Computed properties of Sc4CoRh5Sn4 (Pm)

This crystal was built from Sc2Rh3Sn2 (R3m; itself a constructed crystal) by replacing 16.7% of the Rh by Co in an ordered pattern.

How was it computed?
We optimised the atoms and lattice with plane-wave r2SCAN, keeping the symmetry. For comparison we relaxed it with the hybrid HSE06 and the machine-learned potential PET-OMat-S.

Computing times, on virtual CPUs of a shared AMD EPYC server
Method | k-points | One run
r2SCAN | 7×5×5 | 2.7 min on 2 CPUs
r2SCAN (second run) | 7×5×5 | 2.4 min on 2 CPUs
HSE06 | 7×5×5 | 2.9 min on 12 CPUs
PET-OMat-S | n/a | under 1 s on 1 CPU
One run is the wall time to compute the 14-atom cell from scratch, at fixed geometry with those k-points, plus any analysis of its bands, orbitals and charges, which differs between methods.

The properties listed below are for a state with no moment on Co. HSE06 tends to make a metal's bands too wide and its moments too large, so a GGA is often nearer to measurement. The density of states is a broadened average over interpolated bands, and can be 20% or more from the value at the Fermi level itself.

Where are the atoms?
The crystal is monoclinic (Pm). Its primitive cell in extended XYZ format, in Å:
14
Lattice="3.8704 -2.2346 0 -1.29 -2.2343 -7.2294 3.871 6.7047 -0.0008" pbc="T T T"
Sc 2.569 4.45 -7.174
Sc 2.591 0.019 -7.201
Sc 1.277 -2.258 -3.834
Sc 1.306 2.263 -3.861
Co 2.582 4.472 -4.514
Rh 2.58 0 -4.516
Rh 5.16 4.469 -1.062
Rh 1.291 2.237 -1.076
Rh -0.004 -0.006 -2.78
Rh 3.874 2.24 -2.781
Sn 2.581 4.47 -1.853
Sn 2.581 0.002 -1.781
Sn -0.028 -0.049 -5.548
Sn 3.898 2.282 -5.532

What does the calculation predict?
Formation energy (eV/atom): r2SCAN gives −0.866, HSE06 gives −0.983, PET-OMat-S gives −0.802
Volume per atom (Å³): r2SCAN gives 17.87, HSE06 gives 17.71, PET-OMat-S gives 18.27
Bulk modulus (GPa): PET-OMat-S gives 126
Density of states within 0.4 eV of E_F (states/eV per atom): r2SCAN gives 0.44, HSE06 gives 0.32

It has no band gap in r2SCAN, and the states at the Fermi level are mainly Sc d, Sn p and Rh d. It has none in HSE06 either.

What is known of its stability?
At 0 K, PET-OMat-S finds no imaginary vibration in a supercell of 28 atoms. Its r2SCAN energy of mixing from Sc2Rh3Sn2 and Sc2Co3Sn2 in the R3m structure is +6 meV/atom.